Relaxed structures: NaBaTa2O6

In NaBaTa2O6, one O atom in 18 (site 2 of 2) was replaced by C, N or S. All runs used one cell of 30 atoms, in which the atoms and the lattice relaxed.

NaBaTa2O6 (C2/m), relaxed in r2SCAN:
{"group": "C2/m", "cell": {"a": 8.042, "b": 8.038, "c": 4.031, "beta": 90.01}, "sites": [["Ba", "2b", 0, 0.5, 0], ["Na", "2a", 0, 0, 0], ["O", "4e", 0.25, 0.25, 0], ["O", "4h", 0, 0.2513, 0.5], ["O", "4i", 0.2494, 0.5, 0.5], ["Ta", "4f", 0.25, 0.25, 0.5]]}

NaBaTa2O6 (C2/m), relaxed in PBEsol:
{"group": "C2/m", "cell": {"a": 8.02, "b": 8.017, "c": 4.019, "beta": 90.01}, "sites": [["Ba", "2b", 0, 0.5, 0], ["Na", "2a", 0, 0, 0], ["O", "4e", 0.25, 0.25, 0], ["O", "4h", 0, 0.2518, 0.5], ["O", "4i", 0.2489, 0.5, 0.5], ["Ta", "4f", 0.25, 0.25, 0.5]]}

NaBaTa2O6 (C2/m), relaxed in HSE06:
{"group": "C2/m", "cell": {"a": 8.027, "b": 8.023, "c": 4.023, "beta": 90.01}, "sites": [["Ba", "2b", 0, 0.5, 0], ["Na", "2a", 0, 0, 0], ["O", "4e", 0.25, 0.25, 0], ["O", "4h", 0, 0.2516, 0.5], ["O", "4i", 0.2493, 0.5, 0.5], ["Ta", "4f", 0.25, 0.25, 0.5]]}

NaBaTa2O6 (C2/m), relaxed in HSE12s:
{"group": "C2/m", "cell": {"a": 7.999, "b": 7.996, "c": 4.009, "beta": 90.01}, "sites": [["Ba", "2b", 0, 0.5, 0], ["Na", "2a", 0, 0, 0], ["O", "4e", 0.25, 0.25, 0], ["O", "4h", 0, 0.2516, 0.5], ["O", "4i", 0.2493, 0.5, 0.5], ["Ta", "4f", 0.25, 0.25, 0.5]]}

C substituting for O (site 2 of 2) in NaBaTa2O6 (C2/m), 1 in 18, relaxed in r2SCAN:
30
Lattice="5.7151 -0.044 4.0211 -0.044 5.7151 4.0211 -5.6779 -5.6779 4.0308" pbc="T T T"
Ta 2.805 0.005 2.01
C 1.391 1.391 1.998
Ta 0.005 2.805 2.01
O -1.394 -1.394 2.07
Na 0.019 0.019 3.929
Ba -2.852 -2.852 4.038
O 2.926 -0.051 4.059
O -0.051 2.926 4.059
O -1.354 -4.263 6.044
Ta 0.015 -2.86 6.039
O 1.484 -1.48 6.005
O -4.263 -1.354 6.044
O -1.412 -1.412 5.956
Ta -2.86 0.015 6.039
Ta 2.848 -0.02 6.028
O 1.377 1.377 5.996
O 4.175 1.446 6.049
O -1.48 1.484 6.005
Ta -0.02 2.848 6.028
O 1.446 4.175 6.049
O -0.01 -2.759 8.009
O -2.759 -0.01 8.009
O 2.819 -0.004 8.041
O -0.004 2.819 8.041
Ba 2.855 2.855 8.023
Na 5.609 5.609 7.986
Ba -2.833 -2.833 8.053
Na -0.095 -0.095 8.31
O -1.407 -1.407 10.078
O 1.431 1.431 10.081

C substituting for O (site 2 of 2) in NaBaTa2O6 (C2/m), 1 in 18, relaxed in PBEsol:
30
Lattice="5.7008 -0.0434 4.0099 -0.0434 5.7008 4.0099 -5.6635 -5.6635 4.0184" pbc="T T T"
Ta 2.81 -0.002 2.005
C 1.398 1.398 1.989
Ta -0.002 2.81 2.005
O -1.394 -1.394 2.065
Na 0.038 0.038 3.9
Ba -2.85 -2.85 4.031
O 2.913 -0.055 4.044
O -0.055 2.913 4.044
O -1.414 -1.414 5.938
O -1.355 -4.257 6.026
Ta 0.014 -2.854 6.021
O 1.48 -1.481 5.99
O -4.257 -1.355 6.026
Ta -2.854 0.014 6.021
Ta 2.841 -0.021 6.013
O 1.374 1.374 5.979
O 4.165 1.443 6.029
O -1.481 1.48 5.99
Ta -0.021 2.841 6.013
O 1.443 4.165 6.029
O 4.251 4.251 6.027
Ba -2.833 -2.833 8.023
O -0.015 -2.757 7.989
O -2.757 -0.015 7.989
O 2.806 -0.003 8.018
O -0.003 2.806 8.018
Ba 2.846 2.846 8.002
Na 5.629 5.629 8.017
Na -0.083 -0.083 8.249
O 1.43 1.43 10.055

C substituting for O (site 2 of 2) in NaBaTa2O6 (C2/m), 1 in 18, relaxed in HSE06:
30
Lattice="5.7049 -0.0436 4.0137 -0.0436 5.7049 4.0137 -5.669 -5.669 4.0243" pbc="T T T"
Ta 2.804 0.006 2.008
C 1.392 1.392 1.992
Ta 0.006 2.804 2.008
O -1.397 -1.397 2.064
Na 0.032 0.032 3.896
Ba -2.851 -2.851 4.035
O 2.918 -0.052 4.053
O -0.052 2.918 4.053
O -1.417 -1.417 5.95
O -1.349 -4.259 6.03
Ta 0.015 -2.855 6.028
O 1.478 -1.477 5.996
O -4.259 -1.349 6.03
Ta -2.855 0.015 6.028
Ta 2.843 -0.02 6.019
O 1.378 1.378 5.989
O 4.168 1.439 6.037
O -1.477 1.478 5.996
Ta -0.02 2.843 6.019
O 1.439 4.168 6.037
O 4.25 4.25 6.029
Ba -2.832 -2.832 8.038
O -0.012 -2.76 7.992
O -2.76 -0.012 7.992
O 2.817 -0.006 8.026
O -0.006 2.817 8.026
Ba 2.851 2.851 8.006
Na 5.618 5.618 8.011
Na -0.099 -0.099 8.293
O 1.433 1.433 10.059

C substituting for O (site 2 of 2) in NaBaTa2O6 (C2/m), 1 in 18, relaxed in HSE12s:
30
Lattice="5.6856 -0.0436 4.0002 -0.0436 5.6856 4.0002 -5.6499 -5.6499 4.0112" pbc="T T T"
Ta 2.794 0.005 2
C 1.385 1.385 1.986
Ta 0.005 2.794 2
O -1.391 -1.391 2.057
Na 0.023 0.023 3.885
Ba -2.841 -2.841 4.021
O 2.911 -0.052 4.04
O -0.052 2.911 4.04
O -1.412 -1.412 5.929
O -1.343 -4.244 6.01
Ta 0.015 -2.845 6.008
O 1.475 -1.471 5.976
O -4.244 -1.343 6.01
Ta -2.845 0.015 6.008
Ta 2.833 -0.02 5.998
O 1.374 1.374 5.969
O 4.15 1.438 6.017
O -1.471 1.475 5.976
Ta -0.02 2.833 5.998
O 1.438 4.15 6.017
O 4.239 4.239 6.011
Ba -2.822 -2.822 8.011
O -0.012 -2.746 7.965
O -2.746 -0.012 7.965
O 2.811 -0.006 7.999
O -0.006 2.811 7.999
Ba 2.841 2.841 7.981
Na 5.587 5.587 7.969
Na -0.103 -0.103 8.277
O 1.429 1.429 10.025

N substituting for O (site 2 of 2) in NaBaTa2O6 (C2/m), 1 in 18, relaxed in r2SCAN:
30
Lattice="5.6912 -0.0114 4.0268 -0.0114 5.6912 4.0268 -5.6827 -5.6827 4.0309" pbc="T T T"
O -1.417 -1.417 2.042
Ta 2.799 0.031 2.014
N 1.414 1.414 2.014
Ta 0.031 2.799 2.014
Na 0.032 0.032 3.938
Ba -2.848 -2.848 4.036
O 2.876 -0.016 4.044
O -0.016 2.876 4.044
O -1.395 -4.261 6.045
Ta 0.006 -2.843 6.04
O -4.261 -1.395 6.045
O -1.425 -1.425 6.007
O 1.446 -1.444 6.024
Ta -2.843 0.006 6.04
Ta 2.839 -0.005 6.04
O -1.444 1.446 6.024
O 1.413 1.413 6.02
Ta -0.005 2.839 6.04
O 4.256 4.256 6.044
O 4.225 1.431 6.052
O 1.431 4.225 6.052
O -0.004 -2.802 8.039
O -2.802 -0.004 8.039
Ba 2.856 2.856 8.034
Ba -2.83 -2.83 8.067
O 2.823 0.003 8.053
O 0.003 2.823 8.053
Na -0.07 -0.07 8.253
O 1.432 1.432 10.08
Na -0.044 -0.044 12.024

N substituting for O (site 2 of 2) in NaBaTa2O6 (C2/m), 1 in 18, relaxed in PBEsol:
30
Lattice="5.6772 -0.0119 4.015 -0.0119 5.6772 4.015 -5.6679 -5.6679 4.0187" pbc="T T T"
O -1.417 -1.417 2.036
Ta 2.798 0.027 2.008
N 1.414 1.414 2.006
Ta 0.027 2.798 2.008
Na 0.042 0.042 3.918
Ba -2.844 -2.844 4.027
O 2.866 -0.018 4.031
O -0.018 2.866 4.031
O -1.394 -4.25 6.027
Ta 0.005 -2.837 6.022
O -4.25 -1.394 6.027
O -1.425 -1.425 5.989
O 1.443 -1.443 6.009
Ta -2.837 0.005 6.022
Ta 2.832 -0.006 6.023
O -1.443 1.443 6.009
O 1.41 1.41 6.004
O 4.213 1.428 6.032
Ta -0.006 2.832 6.023
O 1.428 4.213 6.032
O 4.236 4.236 6.026
Ba -2.827 -2.827 8.039
O -0.006 -2.797 8.016
O -2.797 -0.006 8.016
O 2.814 0.003 8.029
O 0.003 2.814 8.029
Ba 2.848 2.848 8.01
Na 5.645 5.645 8.01
Na -0.064 -0.064 8.196
O 1.432 1.432 10.052

N substituting for O (site 2 of 2) in NaBaTa2O6 (C2/m), 1 in 18, relaxed in HSE06:
30
Lattice="5.6804 -0.0108 4.0194 -0.0108 5.6804 4.0194 -5.6726 -5.6726 4.0235" pbc="T T T"
O -1.418 -1.418 2.036
Ta 2.795 0.031 2.01
N 1.415 1.415 2.01
Ta 0.031 2.795 2.01
Na 0.038 0.038 3.917
Ba -2.845 -2.845 4.031
O 2.867 -0.015 4.038
O -0.015 2.867 4.038
O -1.391 -4.253 6.033
Ta 0.005 -2.838 6.029
O -4.253 -1.391 6.033
O -1.425 -1.425 5.999
O 1.442 -1.44 6.016
Ta -2.838 0.005 6.029
Ta 2.834 -0.005 6.03
O -1.44 1.442 6.016
O 1.413 1.413 6.013
O 4.218 1.426 6.04
Ta -0.005 2.834 6.03
O 1.426 4.218 6.04
O 4.243 4.243 6.032
O -0.004 -2.8 8.023
O -2.8 -0.004 8.023
O 2.821 0.003 8.038
O 0.003 2.821 8.038
Ba 2.852 2.852 8.018
Na 5.638 5.638 7.999
Ba -2.827 -2.827 8.05
Na -0.074 -0.074 8.23
O 1.433 1.433 10.059

N substituting for O (site 2 of 2) in NaBaTa2O6 (C2/m), 1 in 18, relaxed in HSE12s:
30
Lattice="5.6611 -0.0108 4.0057 -0.0108 5.6611 4.0057 -5.6534 -5.6534 4.0101" pbc="T T T"
O -1.412 -1.412 2.029
Ta 2.785 0.031 2.003
N 1.409 1.409 2.003
Ta 0.031 2.785 2.003
Na 0.036 0.036 3.903
Ba -2.835 -2.835 4.017
O 2.86 -0.016 4.024
O -0.016 2.86 4.024
O -1.386 -4.238 6.012
Ta 0.005 -2.828 6.008
O -4.238 -1.386 6.012
O -1.421 -1.421 5.978
O 1.439 -1.437 5.994
Ta -2.828 0.005 6.008
Ta 2.824 -0.005 6.01
O -1.437 1.439 5.994
O 1.409 1.409 5.991
O 4.202 1.424 6.02
Ta -0.005 2.824 6.01
O 1.424 4.202 6.02
O 4.231 4.231 6.012
Ba -2.817 -2.817 8.023
O -0.005 -2.788 7.996
O -2.788 -0.005 7.996
O 2.812 0.003 8.011
O 0.003 2.812 8.011
Ba 2.841 2.841 7.992
Na 5.613 5.613 7.962
Na -0.076 -0.076 8.215
O 1.428 1.428 10.025

S substituting for O (site 2 of 2) in NaBaTa2O6 (C2/m), 1 in 18, relaxed in r2SCAN:
30
Lattice="5.7785 -0.1299 4.0247 -0.1299 5.7785 4.0247 -5.6449 -5.6449 4.0195" pbc="T T T"
S 1.078 1.078 2.021
O -1.337 -1.337 2.112
Ba -2.811 -2.811 4.017
O 3.063 -0.126 4.051
O -0.126 3.063 4.051
Na -0.083 -0.083 4.303
O -1.371 -4.243 6.04
Ta 0.067 -2.876 6.047
O 1.553 -1.515 6.025
O -4.243 -1.371 6.04
O -1.366 -1.366 5.955
Ta 2.913 -0.036 6.032
Ta -2.876 0.067 6.047
O 1.307 1.307 5.967
O -1.515 1.553 6.025
Ta -0.036 2.913 6.032
O 4.055 1.588 6.053
O 1.588 4.055 6.053
Na 0.029 0.029 7.87
Ba -2.854 -2.854 7.994
O 0.001 -2.743 8.025
O -2.743 0.001 8.025
O 2.861 -0.028 8.051
Ba 2.804 2.804 8.121
O -0.028 2.861 8.051
O -1.248 -1.248 10.05
Ta -0.04 -2.743 10.051
Ta -2.743 -0.04 10.051
O 1.394 1.394 10.137
Na -0.055 -0.055 11.849

S substituting for O (site 2 of 2) in NaBaTa2O6 (C2/m), 1 in 18, relaxed in PBEsol:
30
Lattice="5.7596 -0.1242 4.0135 -0.1242 5.7596 4.0135 -5.6311 -5.6311 4.0075" pbc="T T T"
S 1.075 1.075 2.021
O -1.331 -1.331 2.104
Ba -2.806 -2.806 4.006
O 3.049 -0.124 4.036
O -0.124 3.049 4.036
Na -0.084 -0.084 4.275
O -1.364 -1.364 5.938
O 1.305 1.305 5.947
O -1.379 -4.223 6.018
Ta 0.064 -2.866 6.028
O 1.553 -1.516 6.01
O -4.223 -1.379 6.018
Ta 2.902 -0.033 6.015
Ta -2.866 0.064 6.028
O -1.516 1.553 6.01
O 4.042 1.592 6.034
Ta -0.033 2.902 6.015
O 1.592 4.042 6.034
Na 0.035 0.035 7.87
Ba -2.849 -2.849 7.969
O -0.002 -2.743 8.004
O -2.743 -0.002 8.004
O 2.853 -0.023 8.028
O -0.023 2.853 8.028
Ba 2.797 2.797 8.098
Ta -0.041 -2.734 10.022
O -1.236 -1.236 10.015
Ta -2.734 -0.041 10.022
O 1.391 1.391 10.104
Na -0.052 -0.052 11.837

S substituting for O (site 2 of 2) in NaBaTa2O6 (C2/m), 1 in 18, relaxed in HSE06:
30
Lattice="5.7707 -0.1294 4.0154 -0.1294 5.7707 4.0154 -5.6382 -5.6382 4.0111" pbc="T T T"
S 1.1 1.1 2.012
O -1.341 -1.341 2.105
Ba -2.808 -2.808 4.011
O 3.05 -0.127 4.047
Ba 2.787 2.787 3.966
O -0.127 3.05 4.047
Na -0.082 -0.082 4.274
O -1.371 -1.371 5.94
O -1.355 -4.246 6.029
Ta 0.065 -2.875 6.035
O 1.549 -1.511 6.013
O -4.246 -1.355 6.029
Ta 2.908 -0.038 6.017
Ta -2.875 0.065 6.035
O 1.311 1.311 5.959
O -1.511 1.549 6.013
O 4.058 1.572 6.038
Ta -0.038 2.908 6.017
O 1.572 4.058 6.038
Na 0.031 0.031 7.85
O -0.002 -2.74 8.003
O -2.74 -0.002 8.003
O 2.861 -0.028 8.034
O -0.028 2.861 8.034
Ba 2.799 2.799 8.098
Ta -0.041 -2.74 10.029
O -1.262 -1.262 10.034
Ta -2.74 -0.041 10.029
O 1.402 1.402 10.11
Na -0.054 -0.054 11.84

S substituting for O (site 2 of 2) in NaBaTa2O6 (C2/m), 1 in 18, relaxed in HSE12s:
30
Lattice="5.7514 -0.1301 4.0019 -0.1301 5.7514 4.0019 -5.6181 -5.6181 3.9974" pbc="T T T"
S 1.091 1.091 2.006
O -1.339 -1.339 2.097
Ba -2.798 -2.798 3.998
O 3.041 -0.127 4.033
O -0.127 3.041 4.033
Na -0.081 -0.081 4.272
O -1.366 -1.366 5.92
O 1.306 1.306 5.94
O -1.351 -4.23 6.008
Ta 0.066 -2.865 6.014
O 1.543 -1.505 5.993
O -4.23 -1.351 6.008
Ta 2.9 -0.038 5.997
Ta -2.865 0.066 6.014
O -1.505 1.543 5.993
O 4.041 1.568 6.017
Ta -0.038 2.9 5.997
O 1.568 4.041 6.017
Na 0.028 0.028 7.815
Ba -2.841 -2.841 7.949
O -0.001 -2.73 7.975
O -2.73 -0.001 7.975
O 2.853 -0.029 8.007
O -0.029 2.853 8.007
Ba 2.79 2.79 8.071
Ta -0.041 -2.73 9.995
O -1.256 -1.256 10.001
Ta -2.73 -0.041 9.995
O 1.397 1.397 10.075
Na -0.055 -0.055 11.792
